Relaxed structures from a DFT study of these cases:
- the added Rh atom (originally bonded to 3 Rh) carrying 2 acac on Rh(111) with an adatom
- the reaction Rh(acac)* + Hacac(g) → Rh(acac)2* + 0.5 H2(g) at the added Rh atom (originally bonded to 3 Rh) on Rh(111) with an adatom
- the reaction Rh(acac)2* → Rh(acac)2(g) at the added Rh atom (originally bonded to 3 Rh) on Rh(111) with an adatom
- the reaction Rh* + 2 Hacac(g) → Rh(acac)2(g) + H2(g) at the added Rh atom (originally bonded to 3 Rh) on Rh(111) with an adatom
- the added Rh atom (originally bonded to 3 Rh) carrying 1 acac on Rh(111) with an adatom
- the etch reaction Rh(s) + 2 Hacac(g) → Rh(acac)2(g) + H2(g) of bulk Rh (Fm-3m)

They can include metastable forms and reference structures, such as a clean host or a free molecule. Learned potentials proposed many of the starting structures, and made any amorphous part.

A slab (C10H14O4Rh76, net moment 1.6 μB), relaxed in r2SCAN+rVV10 with the first 25 atoms held:
104
Lattice="13.3927 0 0 6.6964 11.5985 0 0 0 25" pbc="T T F"
Rh 1.339 0.773 6
Rh 4.018 0.773 6
Rh 6.696 0.773 6
Rh 9.375 0.773 6
Rh 12.053 0.773 6
Rh 2.678 3.093 6
Rh 5.357 3.093 6
Rh 8.036 3.093 6
Rh 10.714 3.093 6
Rh 13.393 3.093 6
Rh 4.018 5.413 6
Rh 6.696 5.413 6
Rh 9.375 5.413 6
Rh 12.053 5.413 6
Rh 14.732 5.413 6
Rh 5.357 7.732 6
Rh 8.036 7.732 6
Rh 10.714 7.732 6
Rh 13.393 7.732 6
Rh 16.071 7.732 6
Rh 6.696 10.052 6
Rh 9.375 10.052 6
Rh 12.053 10.052 6
Rh 14.732 10.052 6
Rh 17.411 10.052 6
Rh 2.672 1.547 8.127
Rh 8.013 1.54 8.102
Rh 10.732 1.535 8.125
Rh 5.356 1.552 8.138
Rh 9.39 3.845 8.132
Rh 6.673 3.877 8.144
Rh 14.738 3.869 8.132
Rh 8.032 6.177 8.136
Rh 13.398 6.178 8.132
Rh 16.076 6.182 8.133
Rh 6.691 8.502 8.138
Rh 9.366 8.499 8.125
Rh 12.046 8.498 8.13
Rh 14.74 8.504 8.13
Rh 17.411 8.499 8.138
Rh 8.02 10.826 8.124
Rh 10.7 10.819 8.122
Rh 13.395 10.82 8.143
Rh 16.09 10.83 8.148
Rh 18.735 10.834 8.139
Rh 13.365 1.562 8.157
Rh 12.054 3.85 8.151
Rh 4.039 3.887 8.176
Rh 5.349 6.162 8.156
Rh 10.712 6.155 8.162
Rh 9.326 2.289 10.185
Rh 8.061 4.648 10.221
Rh 1.342 2.313 10.259
Rh 3.975 2.289 10.262
Rh 6.648 2.308 10.287
Rh 10.715 4.646 10.323
Rh 13.418 4.668 10.265
Rh 16.058 4.653 10.274
Rh 6.703 6.975 10.273
Rh 9.374 6.973 10.262
Rh 12.052 6.97 10.261
Rh 14.731 6.972 10.27
Rh 17.401 6.971 10.274
Rh 8.028 9.281 10.264
Rh 10.709 9.273 10.266
Rh 13.382 9.268 10.259
Rh 16.07 9.268 10.267
Rh 18.743 9.29 10.269
Rh 6.699 11.591 10.264
Rh 9.361 11.584 10.262
Rh 12.029 11.57 10.253
Rh 14.689 11.579 10.258
Rh 10.698 0.026 10.39
Rh 12.067 2.335 10.437
Rh 5.365 4.639 10.529
O 9.122 1.487 12.161
C 10.342 0.852 12.339
O 10.588 4.016 12.437
C 11.524 1.72 12.466
H 4.191 2.026 12.5
O 6.691 2.808 12.456
C 11.613 3.144 12.519
Rh 8.611 3.452 12.503
C 5.64 3.639 12.526
H 13.066 4.728 12.688
C 5.752 5.063 12.664
H 12.386 1.208 12.885
H 3.534 3.607 13.024
H 4.839 5.573 12.96
C 6.948 5.783 13.029
C 4.408 2.957 13.054
H 13.692 3.114 13.116
O 8.11 5.28 13.104
H 16.108 10.652 13.059
C 12.822 3.767 13.165
H 5.931 7.679 13.152
H 7.703 7.757 13.346
C 16.93 11.316 13.332
H 17.854 10.736 13.359
C 6.807 7.177 13.565
H 4.601 2.646 14.088
H 12.583 3.989 14.212
H 10.036 0.122 14.333
H 6.697 7.117 14.654

A slab (C10H14O4Rh76, net moment 1.6 μB), relaxed in r2SCAN+rVV10 with the first 25 atoms held:
104
Lattice="13.3927 0 0 6.6964 11.5985 0 0 0 25" pbc="T T F"
Rh 1.339 0.773 6
Rh 4.018 0.773 6
Rh 6.696 0.773 6
Rh 9.375 0.773 6
Rh 12.053 0.773 6
Rh 2.678 3.093 6
Rh 5.357 3.093 6
Rh 8.036 3.093 6
Rh 10.714 3.093 6
Rh 13.393 3.093 6
Rh 4.018 5.413 6
Rh 6.696 5.413 6
Rh 9.375 5.413 6
Rh 12.053 5.413 6
Rh 14.732 5.413 6
Rh 5.357 7.732 6
Rh 8.036 7.732 6
Rh 10.714 7.732 6
Rh 13.393 7.732 6
Rh 16.071 7.732 6
Rh 6.696 10.052 6
Rh 9.375 10.052 6
Rh 12.053 10.052 6
Rh 14.732 10.052 6
Rh 17.411 10.052 6
Rh 2.677 1.558 8.124
Rh 5.365 1.561 8.124
Rh 4.017 3.872 8.139
Rh 6.712 3.875 8.14
Rh 9.356 3.856 8.125
Rh 12.028 3.863 8.133
Rh 14.726 3.875 8.137
Rh 5.351 6.188 8.138
Rh 8.03 6.167 8.149
Rh 10.719 6.208 8.102
Rh 13.414 6.201 8.143
Rh 6.691 8.499 8.129
Rh 9.369 8.506 8.143
Rh 12.059 8.503 8.137
Rh 17.405 8.504 8.133
Rh 8.033 10.835 8.129
Rh 10.716 10.841 8.121
Rh 13.396 10.83 8.126
Rh 16.071 10.819 8.133
Rh 18.74 10.824 8.132
Rh 8.063 1.563 8.156
Rh 10.699 1.553 8.15
Rh 13.366 1.564 8.161
Rh 16.055 6.204 8.156
Rh 14.739 8.476 8.176
Rh 13.386 4.613 10.221
Rh 10.711 4.697 10.186
Rh 2.676 0.008 10.264
Rh 5.351 0.02 10.261
Rh 8.029 0.002 10.259
Rh 1.352 2.313 10.262
Rh 4.023 2.325 10.264
Rh 6.688 2.322 10.264
Rh 12.058 2.315 10.321
Rh 2.688 4.626 10.276
Rh 5.37 4.64 10.27
Rh 4.033 6.962 10.273
Rh 6.688 6.964 10.267
Rh 9.379 7.006 10.259
Rh 12.069 7.008 10.287
Rh 5.369 9.273 10.269
Rh 8.032 9.294 10.258
Rh 10.703 9.314 10.252
Rh 13.386 9.332 10.259
Rh 16.089 9.284 10.274
Rh 6.708 11.594 10.26
Rh 17.422 11.561 10.265
Rh 9.381 2.301 10.437
Rh 8.068 4.641 10.394
Rh 14.727 6.954 10.527
O 10.123 5.274 12.164
C 8.962 4.536 12.341
O 11.575 2.737 12.437
C 10.308 2.287 12.52
C 9.12 3.078 12.467
Rh 12.08 4.73 12.502
O 12.485 6.715 12.459
C 13.73 7.207 12.53
H 13.056 9.266 12.514
H 10.95 0.236 12.683
C 14.906 6.396 12.66
H 8.244 2.589 12.886
C 14.931 4.999 13.022
H 15.806 6.929 12.956
H 14.757 9.046 13.024
H 9.239 0.501 13.112
O 13.913 4.246 13.1
H 7.873 6.242 13.063
C 13.759 8.613 13.063
C 10.241 0.927 13.162
H 3.69 4.946 13.171
H 2.881 3.362 13.312
C 8.038 5.198 13.338
H 7.074 4.689 13.371
C 2.816 4.421 13.558
H 13.403 8.597 14.101
H 10.551 1.019 14.209
H 8.493 5.17 14.336
H 2.802 4.516 14.65

A slab (C10H14O4Rh76, net moment 1.6 μB), relaxed in r2SCAN+rVV10 with the first 25 atoms held:
104
Lattice="13.3927 0 0 6.6964 11.5985 0 0 0 25" pbc="T T F"
Rh 1.339 0.773 6
Rh 4.018 0.773 6
Rh 6.696 0.773 6
Rh 9.375 0.773 6
Rh 12.053 0.773 6
Rh 2.678 3.093 6
Rh 5.357 3.093 6
Rh 8.036 3.093 6
Rh 10.714 3.093 6
Rh 13.393 3.093 6
Rh 4.018 5.413 6
Rh 6.696 5.413 6
Rh 9.375 5.413 6
Rh 12.053 5.413 6
Rh 14.732 5.413 6
Rh 5.357 7.732 6
Rh 8.036 7.732 6
Rh 10.714 7.732 6
Rh 13.393 7.732 6
Rh 16.071 7.732 6
Rh 6.696 10.052 6
Rh 9.375 10.052 6
Rh 12.053 10.052 6
Rh 14.732 10.052 6
Rh 17.411 10.052 6
Rh 2.673 1.546 8.127
Rh 8.014 1.54 8.102
Rh 10.732 1.535 8.125
Rh 5.357 1.552 8.138
Rh 9.39 3.846 8.133
Rh 6.673 3.877 8.143
Rh 14.738 3.869 8.132
Rh 8.031 6.177 8.136
Rh 13.399 6.178 8.132
Rh 16.076 6.182 8.133
Rh 6.692 8.502 8.139
Rh 9.366 8.499 8.124
Rh 12.046 8.499 8.13
Rh 14.74 8.504 8.13
Rh 17.411 8.5 8.139
Rh 8.021 10.826 8.124
Rh 10.7 10.819 8.122
Rh 13.395 10.82 8.144
Rh 16.09 10.829 8.148
Rh 18.735 10.835 8.139
Rh 13.365 1.562 8.157
Rh 12.054 3.85 8.151
Rh 4.04 3.887 8.176
Rh 5.349 6.163 8.156
Rh 10.712 6.154 8.162
Rh 9.326 2.289 10.184
Rh 8.061 4.647 10.22
Rh 1.341 2.313 10.259
Rh 3.975 2.289 10.262
Rh 6.647 2.308 10.287
Rh 10.716 4.646 10.323
Rh 13.418 4.668 10.265
Rh 16.057 4.653 10.274
Rh 6.703 6.975 10.273
Rh 9.374 6.973 10.262
Rh 12.052 6.97 10.261
Rh 14.731 6.972 10.27
Rh 17.4 6.972 10.274
Rh 8.028 9.28 10.265
Rh 10.708 9.272 10.266
Rh 13.381 9.268 10.259
Rh 16.07 9.269 10.268
Rh 18.743 9.289 10.269
Rh 6.699 11.591 10.264
Rh 9.361 11.584 10.262
Rh 12.029 11.57 10.253
Rh 14.689 11.579 10.259
Rh 10.698 0.026 10.39
Rh 12.067 2.334 10.437
Rh 5.365 4.638 10.529
O 9.121 1.486 12.161
C 10.341 0.85 12.338
O 10.589 4.014 12.438
C 11.523 1.717 12.466
H 4.187 2.029 12.495
O 6.691 2.808 12.456
C 11.613 3.142 12.519
Rh 8.611 3.451 12.503
C 5.641 3.639 12.527
H 13.065 4.726 12.693
C 5.753 5.063 12.663
H 12.385 1.204 12.885
H 3.535 3.609 13.028
H 4.84 5.573 12.959
C 6.95 5.783 13.028
C 4.408 2.957 13.054
H 13.693 3.111 13.114
O 8.111 5.279 13.104
H 16.102 10.654 13.06
C 12.822 3.763 13.166
H 5.933 7.679 13.154
H 7.706 7.756 13.347
C 16.928 11.314 13.332
H 17.849 10.73 13.356
C 6.809 7.176 13.566
H 4.604 2.641 14.086
H 12.584 3.979 14.214
H 10.038 0.121 14.334
H 6.699 7.116 14.655

A molecule (C10H14O4Rh, net moment 1 μB), relaxed in r2SCAN+rVV10:
29
C10H14O4Rh
Rh -0.001 -0.001 0.001
O 1.727 -0.893 0.316
C 2.27 -1.74 -0.471
C 3.592 -2.269 0.004
C 1.736 -2.181 -1.685
C 0.517 -1.772 -2.235
C 0.057 -2.339 -3.546
O -0.288 -0.928 -1.713
H 4.274 -1.435 0.176
H 4.038 -2.963 -0.704
H 3.454 -2.77 0.964
H 2.312 -2.903 -2.246
H -0.875 -2.887 -3.392
H 0.794 -3.004 -3.99
H -0.164 -1.523 -4.235
O -1.727 0.893 -0.317
C -2.267 1.745 0.468
C -3.58 2.287 -0.015
C -1.734 2.185 1.683
C -0.52 1.769 2.237
C -0.068 2.322 3.557
O 0.284 0.923 1.717
H -4.051 2.941 0.715
H -4.249 1.458 -0.25
H -3.42 2.84 -0.943
H -2.309 2.91 2.241
H 0.03 1.505 4.274
H -0.756 3.066 3.95
H 0.923 2.765 3.442

A molecule (C10H14O4Rh, net moment 1 μB), relaxed in r2SCAN+rVV10:
29
C10H14O4Rh
Rh -0.004 -0.002 -0.012
O 0.201 -1.949 0.209
C -0.695 -2.733 0.672
C -0.284 -4.175 0.735
C -1.972 -2.351 1.096
C -2.48 -1.049 1.076
C -3.877 -0.781 1.553
O -1.851 -0.011 0.673
H -0.054 -4.528 -0.272
H -1.056 -4.806 1.17
H 0.632 -4.263 1.321
H -2.623 -3.13 1.467
H -3.848 -0.043 2.357
H -4.373 -1.682 1.906
H -4.457 -0.342 0.739
O 1.844 0.008 -0.693
C 2.48 1.049 -1.075
C 3.882 0.783 -1.54
C 1.976 2.352 -1.084
C 0.694 2.732 -0.676
C 0.281 4.173 -0.744
O -0.209 1.945 -0.232
H 4.463 0.372 -0.712
H 4.371 1.68 -1.911
H 3.864 0.025 -2.324
H 2.632 3.133 -1.441
H -0.597 4.266 -1.386
H 1.075 4.813 -1.122
H -0.015 4.511 0.251
